Relaxed surfaces of RuIrTe2Sb2 (P21)

Miller indices refer to the conventional cell with roughly a = 6.4 Å, b = 6.4 Å, c = 6.4 Å, beta = 90.1°. A slab's termination, or an adsorbate's site, needn't be the most stable one. Unless it was free, the lattice is the bulk crystal's, which may come from another functional.

A (001) slab with OH added as an adsorbate (1 H, 4 Ir, 1 O, 4 Ru, 8 Sb and 8 Te atoms), relaxed in RPBE with the first 12 atoms held:
26
Lattice="6.5133 0 0 0 6.5255 0 0 0 25.8324" pbc="T T F"
Te 2.196 4.18 5.978
Te 5.343 5.767 5.955
Ir 6.372 3.448 6.97
Ru 3.069 6.449 7.139
Sb 0.63 1.002 7.495
Sb 3.953 2.428 7.571
Sb 1.051 4.221 9.203
Sb 4.335 5.685 9.283
Ru 0.212 0.077 9.983
Ir 3.408 3.301 10.058
Te 5.888 2.506 10.81
Te 2.622 0.847 10.87
Te 2.636 4.164 12.497
Te 5.876 5.813 12.498
Ru 3.435 0.052 13.329
Ir 0.183 3.334 13.275
Sb 4.315 2.43 14.035
Sb 1.048 0.896 14.226
Sb 1.025 4.141 15.675
Sb 4.248 5.757 15.743
Ir 3.45 3.271 16.355
Ru 0.171 0.014 16.742
Te 5.789 2.414 17.195
Te 2.595 0.972 17.443
O 0.177 5.36 18.327
H 0.857 5.617 18.976

A (001) slab with OH added as an adsorbate (1 H, 4 Ir, 1 O, 4 Ru, 8 Sb and 8 Te atoms), relaxed in RPBE with the first 12 atoms held:
26
Lattice="6.5133 0 0 0 6.5255 0 0 0 25.8324" pbc="T T F"
Te 2.196 4.18 5.978
Te 5.343 5.767 5.955
Ir 6.372 3.448 6.97
Ru 3.069 6.449 7.139
Sb 0.63 1.002 7.495
Sb 3.953 2.428 7.571
Sb 1.051 4.221 9.203
Sb 4.335 5.685 9.283
Ru 0.212 0.077 9.983
Ir 3.408 3.301 10.058
Te 5.888 2.506 10.81
Te 2.622 0.847 10.87
Te 2.652 4.163 12.521
Te 5.88 5.811 12.475
Ru 3.464 0.06 13.315
Ir 0.18 3.338 13.26
Sb 1.089 0.956 14.109
Sb 4.278 2.474 14.178
Sb 0.937 4.245 15.633
Sb 4.259 5.808 15.777
Ru 0.238 0.155 16.41
Ir 3.419 3.362 16.635
Te 5.786 2.433 17.223
Te 2.544 0.884 17.472
O 2.495 4.14 18.269
H 2.326 3.431 18.917

A (001) slab with O2H added as an adsorbate (1 H, 4 Ir, 2 O, 4 Ru, 8 Sb and 8 Te atoms), relaxed in RPBE with the first 12 atoms held:
27
Lattice="6.5133 0 0 0 6.5255 0 0 0 25.8324" pbc="T T F"
Te 2.196 4.18 5.978
Te 5.343 5.767 5.955
Ir 6.372 3.448 6.97
Ru 3.069 6.449 7.139
Sb 0.63 1.002 7.495
Sb 3.953 2.428 7.571
Sb 1.051 4.221 9.203
Sb 4.335 5.685 9.283
Ru 0.212 0.077 9.983
Ir 3.408 3.301 10.058
Te 5.888 2.506 10.81
Te 2.622 0.847 10.87
Te 2.636 4.159 12.504
Te 5.88 5.805 12.495
Ru 3.439 0.055 13.307
Ir 0.185 3.326 13.285
Sb 4.317 2.428 14.049
Sb 1.043 0.883 14.217
Sb 0.988 4.119 15.715
Sb 4.222 5.739 15.71
Ir 3.437 3.259 16.357
Ru 0.154 0 16.766
Te 5.76 2.426 17.288
Te 2.563 0.956 17.405
O 6.395 5.565 18.382
O 0.293 6.171 19.703
H 0.172 5.381 20.267

A (001) slab with O2H added as an adsorbate (1 H, 4 Ir, 2 O, 4 Ru, 8 Sb and 8 Te atoms), relaxed in RPBE with the first 12 atoms held:
27
Lattice="6.5133 0 0 0 6.5255 0 0 0 25.8324" pbc="T T F"
Te 2.196 4.18 5.978
Te 5.343 5.767 5.955
Ir 6.372 3.448 6.97
Ru 3.069 6.449 7.139
Sb 0.63 1.002 7.495
Sb 3.953 2.428 7.571
Sb 1.051 4.221 9.203
Sb 4.335 5.685 9.283
Ru 0.212 0.077 9.983
Ir 3.408 3.301 10.058
Te 5.888 2.506 10.81
Te 2.622 0.847 10.87
Te 2.652 4.161 12.521
Te 5.883 5.801 12.47
Ru 3.468 0.056 13.304
Ir 0.182 3.332 13.27
Sb 1.093 0.95 14.1
Sb 4.278 2.477 14.188
Sb 0.983 4.187 15.666
Sb 4.323 5.825 15.758
Ru 0.28 0.143 16.403
Ir 3.459 3.378 16.624
Te 5.845 2.402 17.263
Te 2.589 0.897 17.429
O 3.014 4.294 18.349
O 2.001 3.654 19.221
H 1.879 4.377 19.868

A (001) slab (4 Ir, 4 Ru, 8 Sb and 8 Te atoms), relaxed in RPBE with the first 12 atoms held:
24
Lattice="6.5133 0 0 0 6.5255 0 0 0 25.8324" pbc="T T F"
Te 2.196 4.18 5.978
Te 5.343 5.767 5.955
Ir 6.372 3.448 6.97
Ru 3.069 6.449 7.139
Sb 0.63 1.002 7.495
Sb 3.953 2.428 7.571
Sb 1.051 4.221 9.203
Sb 4.335 5.685 9.283
Ru 0.212 0.077 9.983
Ir 3.408 3.301 10.058
Te 5.888 2.506 10.81
Te 2.622 0.847 10.87
Te 2.632 4.17 12.523
Te 5.88 5.828 12.461
Ru 3.47 0.073 13.349
Ir 0.152 3.375 13.274
Sb 1.08 0.991 14.049
Sb 4.309 2.454 14.132
Sb 0.696 4.249 15.761
Sb 3.886 5.675 15.839
Ru 6.327 0.23 16.192
Ir 3.116 3.23 16.364
Te 2.086 0.91 17.378
Te 5.453 2.498 17.358
